Relaxed crystal structures

Eu2SiN3 (Cmce), relaxed in r2SCAN+rVV10:
{"group": "Cmce", "cell": {"a": 5.399, "b": 10.559, "c": 11.611}, "sites": [["Eu", "8f", 0, 0.0509, 0.1444], ["Eu", "8f", 0, 0.1409, 0.5756], ["Si", "8f", 0, 0.2433, 0.3355], ["N", "8e", 0.25, 0.2817, 0.25], ["N", "8f", 0, 0.0807, 0.3661], ["N", "8f", 0, 0.1584, 0.9559]]}

Ca2PN3 (Cmce), relaxed in r2SCAN+rVV10:
{"group": "Cmce", "cell": {"a": 5.175, "b": 10.263, "c": 11.224}, "sites": [["Ca", "8f", 0, 0.0522, 0.1426], ["Ca", "8f", 0, 0.1375, 0.5741], ["P", "8f", 0, 0.2447, 0.3351], ["N", "8e", 0.25, 0.2894, 0.25], ["N", "8f", 0, 0.0885, 0.3597], ["N", "8f", 0, 0.1601, 0.9503]]}

NaC2N3 (Pnma), relaxed in r2SCAN+rVV10:
{"group": "Pbnm", "cell": {"a": 6.255, "b": 15.018, "c": 3.482}, "sites": [["Na", "4c", 0.8692, 0.9125, 0.25], ["N", "4c", 0.2336, 0.9796, 0.25], ["C", "4c", 0.3492, 0.9181, 0.25], ["N", "4c", 0.4948, 0.8575, 0.25], ["C", "4c", 0.4622, 0.7725, 0.25], ["N", "4c", 0.456, 0.6946, 0.25]]}

Na2(N3)I (P21/c), relaxed in r2SCAN+rVV10:
{"group": "P2_1/c", "cell": {"a": 7.678, "b": 5.06, "c": 6.973, "beta": 117.05}, "sites": [["Na", "4e", 0.2303, 0.0212, 0.7406], ["I", "2d", 0.5, 0.5, 0], ["N", "2a", 0, 0, 0], ["N", "4e", 0.0328, 0.1912, 0.9265]]}

Na2(N3)I (P21/c), relaxed in r2SCAN:
{"group": "P2_1/c", "cell": {"a": 7.711, "b": 5.078, "c": 7.113, "beta": 116.47}, "sites": [["Na", "4e", 0.2289, 0.0237, 0.7385], ["I", "2d", 0.5, 0.5, 0], ["N", "2a", 0, 0, 0], ["N", "4e", 0.0324, 0.1911, 0.9281]]}

Na2(N3)Br (P21/c), relaxed in r2SCAN+rVV10:
{"group": "P2_1/c", "cell": {"a": 7.402, "b": 4.868, "c": 6.704, "beta": 117.03}, "sites": [["Na", "4e", 0.249, 0.0185, 0.7407], ["Br", "2d", 0.5, 0.5, 0], ["N", "2a", 0, 0, 0], ["N", "4e", 0.0382, 0.1924, 0.9206]]}

BeTi2N3 (P2/m), relaxed in r2SCAN+rVV10:
{"group": "P2/m", "cell": {"a": 5.188, "b": 2.916, "c": 7.42, "beta": 104.79}, "sites": [["Be", "2m", 0.8156, 0, 0.0571], ["N", "2m", 0.197, 0, 0.1684], ["N", "2n", 0.7271, 0.5, 0.1658], ["Ti", "2m", 0.5941, 0, 0.3211], ["Ti", "2n", 0.1073, 0.5, 0.3312], ["N", "1c", 0, 0, 0.5], ["N", "1h", 0.5, 0.5, 0.5]]}

BeTi2N3 (R3m), relaxed in r2SCAN+rVV10:
{"group": "R3m", "cell": {"a": 2.946, "c": 21.62}, "sites": [["N", "3a", 0, 0, 0], ["Ti", "3a", 0, 0, 0.3799], ["N", "3a", 0, 0, 0.774], ["Ti", "3a", 0, 0, 0.1632], ["N", "3a", 0, 0, 0.5558], ["Be", "3a", 0, 0, 0.9243]]}

BeMn2N3 (I-4m2), relaxed in r2SCAN+rVV10:
{"group": "I-4m2", "cell": {"a": 2.968, "c": 12.923}, "sites": [["Be", "2a", 0, 0, 0], ["N", "4f", 0, 0.5, 0.0736], ["Mn", "4e", 0, 0, 0.3383], ["N", "2d", 0, 0.5, 0.75]]}
